Relaxed surfaces of AgHg2AlTe4 (I-42m)

Miller indices refer to the conventional cell with roughly a = 6.5 Å, c = 12.8 Å. A slab's termination, or an adsorbate's site, needn't be the most stable one. Unless it was free, the lattice is the bulk crystal's, which may come from another functional.

A (110) slab (5 Ag, 5 Al, 10 Hg and 20 Te atoms), relaxed in r2SCAN+rVV10 with the first 16 atoms held:
40
Lattice="7.7426 0 0 -2.397 7.3623 0 0 0 34.961" pbc="T T F"
Te 6.56 0.859 13.934
Hg 3.871 0 14.024
Hg -1.198 3.681 14.024
Te 1.49 4.54 14.114
Ag 0 0 16.298
Te 2.572 1.054 16.298
Al 2.673 3.681 16.298
Te 5.139 4.59 16.298
Te 1.49 4.54 18.483
Hg 3.871 0 18.573
Hg -1.198 3.681 18.573
Te 6.56 0.859 18.663
Al 0 0 20.847
Te 2.466 0.909 20.847
Ag 2.673 3.681 20.847
Te 5.245 4.736 20.847
Te 2.705 1.006 6.936
Te 5.227 4.479 6.936
Al 3.067 3.395 7.79
Ag -1.96 7.045 7.796
Hg 3.811 0.059 9.334
Hg 6.469 3.72 9.334
Te 1.461 4.561 9.432
Te 6.525 0.884 9.609
Te 2.478 0.883 11.719
Te 5.273 4.733 11.719
Al 7.736 0.004 11.757
Ag 2.703 3.659 11.773
Te 6.57 0.852 23.071
Hg -1.173 3.689 23.1
Hg 1.475 7.335 23.1
Te 1.524 4.515 23.221
Te 2.511 1.017 25.364
Al 2.714 3.651 25.423
Te 5.156 4.66 25.364
Ag 7.546 0.142 25.628
Hg -0.916 3.222 27.032
Hg 1.998 7.236 27.032
Te 1.573 4.48 27.605
Te 6.676 0.775 28.176
